Relaxed structures from a DFT study of a Ga dangling bond (backed by two As and one O) near the interface of Al2O3 on cation-terminated In0.5Ga0.5As(001)

They can include metastable forms and reference structures, such as a clean host or a free molecule. Learned potentials proposed many of the starting structures, and made any amorphous part.

A reaction's end (Al58As48FGa28H3In28O98), relaxed in r2SCAN:
264
Lattice="11.849 0 0 0 11.7451 0 0.4268 0.5867 31.418" pbc="T T T"
In 0.463 0.118 0.047
In 6.57 5.631 0.006
Ga 9.112 3.132 0.128
O 7.934 10.625 0.111
In 11.451 6.605 0.271
In 6.192 0.14 0.433
Ga 2.586 3.444 0.357
Ga 9.011 9.3 0.84
Ga 2.944 9.198 0.861
As 4.419 4.776 1.541
As 7.745 1.788 1.731
As 10.279 4.728 1.676
As 7.565 7.484 1.742
As 1.69 1.675 1.824
As 1.585 7.481 1.822
As 10.594 10.782 1.902
As 4.475 10.673 1.976
In 0.069 3.237 3.145
In 5.98 3.26 3.074
Ga 3.129 6.113 3.21
Ga 9.099 0.374 3.27
Ga 8.91 6.093 3.252
In 6.031 8.999 3.268
In 0.127 9.114 3.324
Ga 3.06 0.364 3.389
As 1.723 4.653 4.646
As 7.679 10.55 4.634
As 4.5 1.818 4.723
As 7.552 4.645 4.701
As 4.381 7.62 4.733
As 10.33 7.586 4.684
As 10.369 1.849 4.758
As 1.73 10.566 4.787
In 6.074 0.257 6.135
In 0.126 6.141 6.13
Ga 8.992 9.086 6.143
In 0.099 0.316 6.19
Ga 3.077 3.235 6.166
Ga 8.956 3.246 6.196
In 6.012 6.155 6.177
Ga 3.068 9.101 6.23
As 1.718 1.773 7.646
As 4.419 4.692 7.649
As 10.357 4.701 7.63
As 1.687 7.618 7.646
As 7.619 7.642 7.628
As 4.458 10.574 7.646
As 10.343 10.558 7.622
As 7.624 1.742 7.65
Ga 3.076 0.293 9.099
Ga 8.994 0.273 9.104
In 6.023 3.221 9.11
In 11.942 3.221 9.113
Ga 3.057 6.154 9.099
Ga 8.998 6.176 9.081
In 6.024 9.092 9.126
In 11.924 9.089 9.102
As 1.678 10.572 10.546
As 10.358 1.733 10.582
As 4.426 1.758 10.579
As 1.677 4.721 10.57
As 7.636 4.715 10.554
As 4.431 7.589 10.576
As 10.353 7.604 10.586
As 7.632 10.555 10.581
In 6.065 0.319 12.038
Ga 3.043 3.248 11.999
Ga 9.002 3.248 12.012
Ga 3.016 9.059 11.969
Ga 8.974 9.059 12.035
In 11.95 0.267 12.078
In 6.058 6.158 12.078
In 11.95 6.159 12.097
As 4.405 10.521 13.358
As 1.666 1.838 13.485
As 7.643 1.834 13.495
As 4.423 4.672 13.491
As 10.325 10.501 13.503
As 10.368 4.656 13.553
As 7.662 7.605 13.58
As 1.678 7.667 13.555
Ga 3.083 0.289 14.744
Ga 9.002 0.311 14.891
Ga 3.063 6.141 14.933
In 5.994 9.153 14.899
In 5.977 3.211 15.013
In 11.94 3.231 15.111
Ga 9.025 6.083 15.067
In 11.815 9.009 15.073
As 1.619 10.721 16.206
As 4.505 1.484 16.33
As 7.469 10.783 16.303
As 4.505 7.579 16.384
As 10.377 1.595 16.5
As 7.654 4.558 16.529
As 1.779 4.729 16.487
As 10.386 7.453 16.685
Ga 2.907 9.072 17.407
Ga 8.765 9.131 17.495
Ga 3.078 2.925 17.62
In 6.426 6.459 17.794
In 0.434 0.495 18.02
Ga 8.886 2.836 18.004
O 1.532 8.022 18.147
In 6.093 0.408 18.277
In 0.504 6.204 18.305
O 7.388 8.18 18.387
O 1.629 2.139 18.575
O 7.862 1.51 18.922
O 4.348 3.346 18.934
H 9.652 3.723 19.021
O 2.823 10.04 19.087
O 8.759 10.184 19.118
O 3.381 6.036 19.505
O 4.345 0.715 19.592
Al 1.366 9.003 19.586
O 5.74 10.265 19.668
O 0.745 4.638 19.759
Al 4.593 4.853 19.779
O 6.084 5.846 19.787
Al 7.235 9.314 19.757
O 11.514 9.349 19.83
O 11.678 11.776 19.952
Al 1.169 2.968 20.062
Al 10.208 10.657 20.123
Al 4.057 10.802 20.14
O 11.81 6.972 20.466
Al 4.396 2.26 20.566
Al 8.035 1.486 20.742
O 11.485 2.515 20.809
O 6.296 2.215 20.892
O 2.284 8.332 20.944
Al 3.119 6.826 20.992
O 9.598 0.504 21.111
O 2.62 2.94 21.079
Al 0.482 5.525 21.245
O 7.217 8.225 21.191
Al 11.027 8.353 21.332
O 4.774 4.037 21.366
Al 6.223 6.726 21.357
O 9.611 9.557 21.41
O 8.588 3.109 21.495
Al 11.445 0.859 21.629
O 3.217 10.627 21.796
Al 10.318 3.296 21.933
Al 6.732 3.7 21.904
O 7.366 11.932 21.909
O 2.148 5.671 21.988
O 4.574 6.938 21.981
O 4.328 1.211 22.161
O 10.982 4.918 22.228
O 1.272 0.93 22.376
Al 3.093 4.086 22.426
O 6.95 5.449 22.355
O 9.917 7.401 22.463
Al 8.517 8.564 22.491
O 0.359 9.06 22.517
Al 2.178 9.257 22.468
Al 6.008 1.096 22.601
Al 9 11.498 22.8
Al 2.898 12.117 22.804
O 10.883 11.45 23.029
O 11.033 2.32 23.235
O 6.54 2.704 23.354
Al 10.299 6.037 23.483
O 1.627 3.75 23.596
O 2.904 8.103 23.63
O 4.182 4.751 23.691
O 8.569 9.972 23.668
Al 1.065 2.062 23.782
Al 3.831 6.562 23.797
O 7.627 7.693 23.825
Al 11.824 10.228 23.816
O 8.849 1.177 23.939
Al 7.29 5.995 24.044
O 1.809 10.333 24.069
O 8.971 5.181 24.236
O 2.819 1.29 24.345
O 6.185 0.462 24.368
O 11.775 6.365 24.432
Al 7.344 1.781 24.601
Al 1.203 5.11 24.717
O 5.308 6.809 24.725
Al 10.332 1.672 24.882
Al 8.192 8.94 25.093
Al 2.42 8.979 25.096
O 12.11 1.443 25.219
Al 5.064 4.639 25.231
O 6.822 4.781 25.244
O 2.651 5.942 25.245
O 11.035 9.55 25.232
O 6.369 9.54 25.386
O 9.487 7.559 25.554
Al 8.557 4.136 25.705
Al 11.419 7.767 25.702
O 10.256 3.35 25.769
Al 6.089 11.221 25.844
Al 3.71 1.451 25.869
Al 5.415 8.154 25.893
O 4.656 3.01 25.955
O 7.846 2.516 26.072
O 1.262 8.309 26.212
O 3.745 8.749 26.216
O 1.052 4.301 26.296
O 9.765 12.234 26.253
O 4.584 11.796 26.534
O 8.604 9.694 26.694
Al 10.298 10.499 26.696
Al 0.746 1.038 26.83
O 4.556 5.347 26.894
Al 2.636 5.103 27.006
O 11.157 6.556 27.046
O 2.403 1.479 27.104
Al 11.437 3.66 27.078
Al 9.392 6.637 27.054
O 6.591 7.456 27.074
O 12.108 11.164 27.058
O 6.955 12.048 27.194
O 8.748 5.021 27.259
Al 8.477 1.256 27.353
Al 2.614 8.089 27.597
Al 4.877 3.65 27.718
O 11.563 2.064 27.859
O 1.933 6.444 27.979
Al 7.642 8.822 28.03
Al 5.62 6.316 28.12
O 3.119 3.799 28.183
O 10.83 9.442 28.209
Al 12.122 6.199 28.446
O 4.18 7.543 28.405
O 6.062 9.688 28.424
Al 5.43 12.094 28.357
O 4.917 2.086 28.478
O 8.844 2.639 28.544
O 6.291 4.594 28.467
O 8.877 7.45 28.464
Al 12.215 10.412 28.62
Al 3.077 1.943 28.732
Al 8.04 4.195 28.73
O 11.764 4.486 28.676
O 1.964 9.516 28.691
O 9.251 12.02 28.79
O 3.714 11.895 29.133
Al 10.541 1.426 29.213
Al 5.203 8.552 29.427
Al 10.002 8.463 29.46
O 8.438 9.478 29.526
O 6.196 7.097 29.742
O 11.44 7.171 29.68
O 11.753 11.779 29.71
Al 3.031 10.466 29.76
Al 8.093 11.142 29.781
O 6.533 11.991 29.825
O 1.74 2.15 29.917
Al 0.637 3.54 30.021
O 8.371 4.747 30.435
O 10.903 2.675 30.571
H 3.928 3.47 30.576
O 4.188 9.375 30.579
H 5.056 3.128 30.788
F 5.991 2.905 31.07
O 1.432 4.702 31.076
O 10.486 8.823 31.174
O 2.154 10.789 31.249

A reaction's end (Al58As48FGa28H3In28O98), relaxed in r2SCAN:
264
Lattice="11.849 0 0 0 11.7451 0 0.4268 0.5867 31.418" pbc="T T T"
In 0.445 0.101 0.024
Ga 9.087 3.118 0.108
O 7.844 10.576 0.126
In 11.417 6.61 0.285
In 6.099 0.074 0.417
Ga 2.556 3.268 0.402
Ga 2.905 9.166 0.839
Ga 8.944 9.258 0.837
As 4.393 4.657 1.472
As 7.641 1.784 1.654
As 10.251 4.7 1.664
As 7.513 7.436 1.74
As 1.537 7.476 1.836
As 1.6 1.588 1.894
As 10.534 10.757 1.871
As 4.42 10.625 1.994
In 5.931 3.225 3.086
Ga 9.01 0.336 3.217
In 11.853 3.205 3.163
Ga 3.079 6.036 3.15
Ga 8.875 6.057 3.242
In 5.987 8.95 3.271
In 0.067 9.113 3.326
Ga 3.015 0.31 3.419
As 1.683 4.614 4.635
As 7.628 10.517 4.623
As 4.46 1.778 4.731
As 10.283 1.804 4.733
As 7.516 4.611 4.694
As 4.327 7.548 4.699
As 10.289 7.556 4.675
As 1.682 10.522 4.81
In 6.038 0.222 6.142
In 0.091 6.115 6.119
Ga 8.954 9.058 6.135
In 11.89 0.295 6.178
Ga 3.04 3.204 6.165
Ga 8.91 3.209 6.195
In 5.973 6.124 6.167
Ga 3.028 9.039 6.22
As 1.672 1.745 7.635
As 4.385 4.662 7.645
As 10.323 4.669 7.617
As 1.651 7.578 7.649
As 7.581 7.614 7.618
As 4.419 10.527 7.632
As 10.304 10.529 7.618
As 7.586 1.71 7.655
Ga 8.964 0.248 9.107
Ga 3.04 0.261 9.083
In 5.992 3.199 9.113
In 11.911 3.202 9.111
Ga 3.03 6.124 9.102
Ga 8.969 6.15 9.071
In 5.996 9.068 9.124
In 11.896 9.068 9.098
As 1.651 10.549 10.543
As 4.393 1.729 10.568
As 10.333 1.711 10.581
As 1.65 4.697 10.57
As 7.611 4.694 10.55
As 4.406 7.565 10.575
As 10.326 7.58 10.579
As 7.604 10.532 10.581
In 6.042 0.305 12.036
Ga 3.022 3.225 11.997
Ga 8.982 3.232 12.011
Ga 2.997 9.042 11.969
Ga 8.955 9.039 12.033
In 11.931 0.252 12.078
In 6.04 6.143 12.079
In 11.93 6.145 12.096
As 4.387 10.507 13.358
As 1.649 1.823 13.485
As 7.625 1.819 13.493
As 4.407 4.653 13.487
As 10.309 10.485 13.5
As 10.352 4.64 13.553
As 7.647 7.59 13.579
As 1.661 7.653 13.553
Ga 3.072 0.281 14.747
Ga 8.992 0.301 14.89
Ga 3.053 6.129 14.931
In 5.988 9.15 14.898
In 5.966 3.202 15.016
In 11.932 3.223 15.115
Ga 9.016 6.073 15.069
In 11.806 9.002 15.075
As 1.609 10.716 16.208
As 4.498 1.474 16.334
As 7.462 10.78 16.306
As 4.502 7.571 16.377
As 10.373 1.583 16.502
As 7.644 4.553 16.53
As 1.773 4.723 16.488
As 10.381 7.446 16.685
Ga 2.913 9.073 17.402
Ga 8.77 9.136 17.498
Ga 3.082 2.925 17.626
In 6.429 6.467 17.793
In 0.44 0.497 18.032
Ga 8.889 2.834 18.003
O 1.538 8.024 18.143
In 6.097 0.414 18.289
In 0.507 6.209 18.308
O 7.39 8.188 18.389
O 1.633 2.143 18.581
O 7.868 1.512 18.928
O 4.356 3.349 18.933
H 9.663 3.724 19.011
O 2.837 10.047 19.08
O 8.773 10.192 19.119
O 3.395 6.04 19.498
O 4.353 0.724 19.602
Al 1.377 9.011 19.578
O 5.752 10.277 19.671
O 0.752 4.644 19.76
Al 4.605 4.856 19.776
O 6.096 5.852 19.784
Al 7.247 9.324 19.76
O 11.526 9.359 19.822
O 11.702 11.784 19.97
Al 1.179 2.976 20.069
Al 10.223 10.67 20.129
Al 4.064 10.81 20.144
O 11.821 6.979 20.463
Al 4.401 2.267 20.579
Al 8.05 1.494 20.75
O 11.5 2.523 20.823
O 6.306 2.221 20.899
O 2.297 8.34 20.933
Al 3.132 6.833 20.983
O 9.614 0.513 21.117
O 2.631 2.954 21.082
Al 0.494 5.534 21.246
O 7.235 8.234 21.192
Al 11.043 8.363 21.329
O 4.788 4.044 21.364
Al 6.236 6.737 21.351
O 9.63 9.562 21.407
O 8.605 3.117 21.5
Al 11.471 0.873 21.65
O 3.235 10.638 21.798
Al 6.746 3.71 21.905
O 7.382 11.946 21.919
Al 10.334 3.303 21.952
O 2.16 5.682 21.982
O 4.588 6.957 21.97
O 4.333 1.223 22.181
O 11 4.928 22.236
O 1.298 0.945 22.405
Al 3.105 4.101 22.43
O 6.965 5.461 22.35
O 9.942 7.412 22.468
Al 8.538 8.574 22.491
O 0.378 9.075 22.512
Al 2.195 9.268 22.453
Al 6.018 1.111 22.605
Al 9.017 11.517 22.81
Al 2.915 12.113 22.849
O 10.902 11.463 23.036
O 11.06 2.328 23.253
O 6.558 2.719 23.357
Al 10.324 6.052 23.492
O 1.654 3.765 23.613
O 2.915 8.118 23.619
O 4.2 4.781 23.676
O 8.594 9.984 23.666
Al 1.102 2.074 23.817
Al 3.848 6.584 23.791
O 7.651 7.705 23.826
Al 11.848 10.243 23.811
O 8.876 1.193 23.949
Al 7.311 6.007 24.037
O 1.837 10.359 24.051
O 8.989 5.191 24.23
O 6.205 0.476 24.363
O 2.837 1.294 24.394
O 11.803 6.374 24.439
Al 7.364 1.793 24.6
Al 1.235 5.123 24.738
O 5.327 6.83 24.716
Al 10.363 1.69 24.903
Al 2.446 9.007 25.079
Al 8.218 8.953 25.091
Al 5.074 4.671 25.223
O 6.838 4.801 25.241
O 11.069 9.569 25.232
O 12.144 1.491 25.268
O 2.682 5.96 25.254
O 6.397 9.555 25.38
O 9.522 7.57 25.543
Al 8.574 4.152 25.698
Al 11.449 7.784 25.7
O 10.276 3.374 25.773
Al 6.098 11.233 25.829
Al 3.718 1.486 25.939
O 4.641 3.06 25.94
Al 5.439 8.172 25.884
O 7.861 2.534 26.069
O 1.293 8.333 26.2
O 3.774 8.786 26.19
O 9.785 0.505 26.261
O 1.086 4.322 26.325
O 4.595 11.791 26.534
O 8.64 9.702 26.689
Al 10.33 10.521 26.692
Al 0.81 1.084 26.883
O 4.586 5.383 26.889
Al 2.677 5.121 27.034
O 11.188 6.581 27.049
Al 9.422 6.654 27.046
Al 11.456 3.678 27.084
O 6.627 7.484 27.064
O 12.139 11.204 27.061
O 2.454 1.538 27.207
O 8.774 5.041 27.248
O 6.981 12.042 27.171
Al 8.484 1.267 27.347
Al 2.642 8.123 27.572
Al 4.915 3.681 27.709
O 11.564 2.087 27.876
O 1.965 6.478 27.985
Al 7.676 8.839 28.022
Al 5.652 6.342 28.103
O 10.867 9.448 28.197
O 3.185 3.865 28.257
Al 5.45 12.115 28.323
O 4.998 2.091 28.364
Al 12.153 6.217 28.447
O 4.22 7.591 28.358
O 6.11 9.715 28.447
O 8.854 2.651 28.532
O 6.324 4.627 28.456
O 8.904 7.459 28.461
Al 0.396 10.428 28.61
Al 8.059 4.208 28.705
O 11.771 4.51 28.689
O 2.008 9.555 28.667
O 9.238 12.032 28.796
Al 3.197 2.033 28.909
Al 10.534 1.427 29.205
O 3.785 11.939 29.192
Al 10.029 8.476 29.45
Al 5.225 8.575 29.421
O 8.479 9.496 29.514
O 6.202 7.112 29.735
O 11.482 7.198 29.682
O 11.721 11.761 29.711
Al 3.065 10.504 29.75
Al 8.082 11.147 29.776
O 6.547 12.046 29.803
O 1.667 2.106 29.906
Al 0.612 3.512 30.014
H 3.154 6.629 30.219
O 8.344 4.733 30.427
O 10.867 2.671 30.572
F 4.024 2.822 30.649
O 4.205 9.392 30.576
H 3.163 6.727 30.956
O 1.461 4.596 31.097
O 10.448 8.792 31.188
O 2.139 10.776 31.224
In 6.964 6.188 31.404

A reaction's end (Al58As48FGa28HIn28O98), relaxed in r2SCAN:
262
Lattice="11.849 0 0 0 11.7451 0 0.4268 0.5867 31.418" pbc="T T T"
In 0.451 0.111 0.028
Ga 9.093 3.124 0.106
O 7.856 10.587 0.128
In 11.423 6.608 0.274
In 6.104 0.08 0.417
Ga 2.569 3.295 0.383
Ga 2.911 9.175 0.849
Ga 8.958 9.27 0.836
As 4.394 4.692 1.45
As 7.646 1.792 1.65
As 10.258 4.706 1.663
As 7.526 7.45 1.743
As 1.55 7.467 1.816
As 1.612 1.613 1.882
As 10.545 10.767 1.874
As 4.427 10.635 1.998
In 5.927 3.242 3.066
Ga 3.086 6.044 3.148
Ga 9.015 0.345 3.216
In 11.86 3.213 3.163
Ga 8.884 6.065 3.243
In 5.993 8.958 3.273
In 0.08 9.108 3.312
Ga 3.018 0.327 3.412
As 1.69 4.624 4.634
As 7.635 10.524 4.622
As 4.466 1.792 4.722
As 10.289 1.811 4.73
As 7.517 4.617 4.685
As 4.333 7.555 4.697
As 10.299 7.563 4.673
As 1.688 10.528 4.797
In 6.043 0.234 6.135
In 0.099 6.122 6.12
Ga 8.963 9.066 6.132
In 11.896 0.298 6.171
Ga 3.046 3.213 6.162
Ga 8.913 3.217 6.19
In 5.98 6.13 6.164
Ga 3.034 9.05 6.215
As 1.679 1.749 7.629
As 4.392 4.669 7.644
As 10.328 4.675 7.613
As 1.659 7.587 7.647
As 7.588 7.62 7.614
As 4.426 10.537 7.627
As 10.311 10.535 7.616
As 7.592 1.717 7.652
Ga 3.046 0.267 9.08
Ga 8.969 0.253 9.104
In 5.998 3.204 9.112
In 11.917 3.206 9.106
Ga 3.037 6.131 9.1
Ga 8.975 6.156 9.069
In 6.002 9.074 9.119
In 11.902 9.073 9.097
As 7.617 4.699 10.549
As 1.658 10.555 10.541
As 4.399 1.734 10.566
As 10.339 1.716 10.578
As 1.656 4.701 10.566
As 4.413 7.571 10.572
As 10.332 7.584 10.577
As 7.61 10.536 10.578
In 6.047 0.308 12.034
Ga 3.027 3.23 11.996
Ga 8.988 3.236 12.009
Ga 3.004 9.047 11.967
Ga 8.96 9.043 12.031
In 11.937 0.257 12.076
In 6.045 6.147 12.078
In 11.936 6.148 12.094
As 4.393 10.51 13.358
As 1.655 1.826 13.485
As 7.63 1.822 13.492
As 4.412 4.657 13.486
As 10.314 10.488 13.499
As 10.357 4.644 13.552
As 7.652 7.594 13.579
As 1.667 7.656 13.551
Ga 3.077 0.283 14.747
Ga 8.996 0.304 14.889
Ga 3.058 6.133 14.931
In 5.993 9.152 14.899
In 5.971 3.204 15.016
In 11.936 3.225 15.115
Ga 9.021 6.076 15.069
In 11.812 9.005 15.073
As 1.614 10.718 16.21
As 4.503 1.476 16.334
As 7.467 10.782 16.307
As 4.505 7.575 16.379
As 10.378 1.585 16.501
As 7.649 4.555 16.53
As 1.777 4.726 16.488
As 10.386 7.448 16.685
Ga 2.916 9.076 17.406
Ga 8.775 9.137 17.499
Ga 3.084 2.926 17.626
In 6.432 6.468 17.793
In 0.443 0.497 18.032
Ga 8.892 2.834 18.004
O 1.542 8.026 18.149
In 6.1 0.414 18.29
In 0.514 6.21 18.311
O 7.394 8.189 18.389
O 1.635 2.144 18.581
O 7.873 1.511 18.928
O 4.358 3.35 18.934
H 9.665 3.724 19.013
O 2.84 10.047 19.086
O 8.776 10.191 19.121
O 3.393 6.04 19.501
O 4.356 0.724 19.604
Al 1.381 9.012 19.585
O 5.755 10.277 19.673
O 0.753 4.644 19.762
Al 4.605 4.857 19.777
O 6.095 5.853 19.784
Al 7.25 9.324 19.76
O 11.53 9.359 19.829
O 11.704 11.784 19.97
Al 1.181 2.976 20.07
Al 10.226 10.669 20.131
Al 4.068 10.81 20.149
O 11.826 6.98 20.467
Al 4.404 2.268 20.579
Al 8.053 1.493 20.75
O 11.503 2.522 20.825
O 6.309 2.22 20.898
O 2.301 8.342 20.942
Al 3.133 6.834 20.987
O 9.618 0.511 21.119
O 2.633 2.952 21.082
Al 0.496 5.533 21.249
O 7.236 8.232 21.192
Al 11.046 8.363 21.334
O 4.79 4.044 21.364
Al 6.237 6.736 21.352
O 9.632 9.562 21.41
O 8.608 3.115 21.5
Al 11.474 0.871 21.652
O 3.238 10.638 21.805
Al 6.749 3.708 21.906
O 7.384 11.944 21.918
Al 10.337 3.301 21.953
O 2.162 5.681 21.985
O 4.589 6.955 21.973
O 4.336 1.224 22.182
O 11.001 4.926 22.237
O 6.967 5.459 22.349
O 1.3 0.942 22.408
Al 3.106 4.098 22.431
O 9.942 7.411 22.47
Al 8.538 8.573 22.492
O 0.381 9.073 22.518
Al 2.199 9.268 22.464
Al 6.022 1.109 22.605
Al 9.02 11.514 22.811
Al 2.919 12.116 22.85
O 10.905 11.46 23.039
O 11.061 2.325 23.254
O 6.562 2.716 23.357
Al 10.324 6.05 23.494
O 1.653 3.763 23.613
O 2.921 8.117 23.629
O 4.201 4.777 23.678
O 8.593 9.982 23.668
Al 1.102 2.073 23.819
Al 3.846 6.579 23.793
O 7.649 7.703 23.825
Al 11.851 10.241 23.818
O 8.877 1.19 23.95
Al 7.311 6.004 24.037
O 1.838 10.352 24.065
O 8.989 5.189 24.231
O 6.207 0.472 24.363
O 2.838 1.294 24.396
O 11.802 6.372 24.441
Al 7.366 1.79 24.601
Al 1.234 5.12 24.739
O 5.327 6.822 24.717
Al 10.363 1.687 24.904
Al 2.446 8.998 25.095
Al 8.216 8.951 25.092
Al 5.072 4.674 25.227
O 6.837 4.799 25.242
O 11.065 9.567 25.236
O 12.144 1.488 25.268
O 2.682 5.956 25.254
O 6.393 9.55 25.38
O 9.516 7.569 25.544
Al 8.572 4.15 25.7
Al 11.447 7.782 25.704
O 10.273 3.372 25.774
Al 6.1 11.229 25.829
Al 3.72 1.484 25.942
O 4.642 3.061 25.942
Al 5.437 8.165 25.883
O 7.859 2.532 26.07
O 1.288 8.329 26.212
O 3.772 8.764 26.212
O 9.783 0.503 26.263
O 1.085 4.316 26.324
O 4.595 11.786 26.533
O 8.633 9.701 26.691
Al 10.326 10.519 26.695
Al 0.81 1.079 26.882
O 4.582 5.383 26.895
Al 2.674 5.116 27.038
O 11.18 6.577 27.048
Al 9.416 6.654 27.047
Al 11.454 3.674 27.083
O 6.609 7.483 27.075
O 12.138 11.201 27.064
O 2.454 1.532 27.208
O 8.767 5.041 27.249
O 6.982 12.038 27.173
Al 8.483 1.268 27.351
Al 2.639 8.111 27.595
Al 4.914 3.677 27.712
O 11.566 2.084 27.876
O 1.956 6.468 27.986
Al 7.663 8.84 28.026
Al 5.636 6.342 28.121
O 10.861 9.451 28.201
O 3.184 3.856 28.256
Al 5.45 12.105 28.325
O 4.998 2.084 28.362
Al 12.145 6.214 28.446
O 4.201 7.572 28.407
O 6.093 9.717 28.447
O 8.847 2.654 28.534
O 6.316 4.627 28.467
O 8.896 7.462 28.46
Al 0.393 10.427 28.613
Al 8.053 4.212 28.707
O 11.763 4.508 28.685
O 2.002 9.552 28.679
O 9.244 12.037 28.8
Al 3.198 2.029 28.908
Al 10.544 1.426 29.21
O 3.783 11.935 29.195
Al 10.022 8.477 29.449
Al 5.22 8.575 29.433
O 8.468 9.498 29.516
O 6.216 7.123 29.741
O 11.467 7.194 29.677
O 11.728 11.764 29.715
Al 3.062 10.502 29.759
Al 8.088 11.153 29.779
O 6.549 12.043 29.805
O 1.673 2.114 29.911
Al 0.622 3.525 30.009
O 8.349 4.741 30.428
O 10.878 2.678 30.573
F 4.034 2.828 30.649
O 4.2 9.389 30.587
O 1.486 4.635 31.062
O 10.454 8.798 31.184
O 2.143 10.785 31.235
In 6.987 6.206 31.405
